Relaxed structures: P63/mmc Nd(0001) on R-3m Bi2GeTe4(0001)

4 cells of Nd(0001) on 3 of Bi2GeTe4(0001), with [2-1-10] along [10-10]; the film is strained by +1.7% and +1.7% in the plane and −2.2% along its normal. The learned potential PET-MAD placed the film on the substrate, for up to three pairs of terminations. DFT then relaxed up to 6 Å on each side of the interface, with the rest of the substrate held and the rest of the film rigid, and the same atoms of each slab alone.

The interface (Bi12Ge6Nd16Te24), relaxed in r2SCAN+rVV10:
58
Lattice="0 7.5043 0 -6.4989 -3.7521 0 0 0 50.4" pbc="T T F"
Te -4.33 -2.5 6.659
Te -6.496 1.252 6.659
Te -2.163 1.252 6.659
Bi -4.327 0.001 8.402
Bi -6.493 3.754 8.402
Bi -2.161 3.754 8.402
Te -6.497 -1.249 10.51
Te -2.164 -1.249 10.51
Te -4.331 2.503 10.51
Ge -4.333 -2.501 12.147
Ge -2.166 1.251 12.147
Ge 0 5.003 12.147
Te -4.333 0 13.794
Te 0 0 13.794
Te -2.166 3.752 13.794
Bi -2.166 -1.251 15.887
Bi -4.333 2.501 15.887
Bi 0 2.501 15.887
Te -4.333 -2.501 17.632
Te -2.166 1.251 17.632
Te 0 5.003 17.632
Te -4.333 0 20.754
Te 0 0 20.754
Te -2.166 3.752 20.754
Bi -2.166 -1.251 22.499
Bi -4.333 2.501 22.499
Bi 0 2.501 22.499
Te -4.333 -2.501 24.592
Te -2.166 1.251 24.592
Te 0 5.003 24.592
Ge -4.333 0 26.239
Ge 0 0 26.239
Ge -2.166 3.752 26.239
Te -6.492 -1.223 27.804
Te -4.341 2.533 27.786
Te -2.162 6.219 28.066
Bi -4.213 4.72 29.847
Bi -0.087 4.747 29.85
Bi -2.134 2.686 30.736
Te -4.445 -0.328 32.11
Te -6.341 3.409 32.104
Te -2.199 3.96 33.427
Nd -2.12 -0.463 34.273
Nd -5.156 -2.512 34.522
Nd -5.638 1.228 34.533
Nd -2.064 2.843 36.15
Nd 0 6.823 37.481
Nd -3.376 0.829 37.841
Nd -6.215 -0.813 37.935
Nd -3.285 5.008 37.88
Nd -5.386 -2.638 40.786
Nd -2.136 -0.761 40.786
Nd -5.386 1.114 40.786
Nd -2.136 2.991 40.786
Nd -4.318 -0.761 43.547
Nd -1.069 1.115 43.547
Nd -4.318 2.991 43.547
Nd -1.069 4.867 43.547

The strained slab of P63/mmc Nd(0001) alone (Nd16), relaxed in r2SCAN+rVV10:
16
Lattice="0 7.5043 0 -6.4989 -3.7521 0 0 0 22.4" pbc="T T F"
Nd -5.368 -2.658 6.956
Nd -2.123 -0.779 6.981
Nd -5.37 1.096 6.959
Nd -2.129 2.971 6.965
Nd -6.462 -0.785 9.762
Nd -3.211 1.104 9.787
Nd -6.445 2.977 9.786
Nd -3.208 4.854 9.787
Nd -5.377 -2.636 12.823
Nd -2.128 -0.76 12.823
Nd -5.377 1.116 12.823
Nd -2.128 2.992 12.823
Nd -4.31 -0.759 15.585
Nd -1.06 1.116 15.585
Nd -4.31 2.993 15.585
Nd -1.06 4.869 15.585
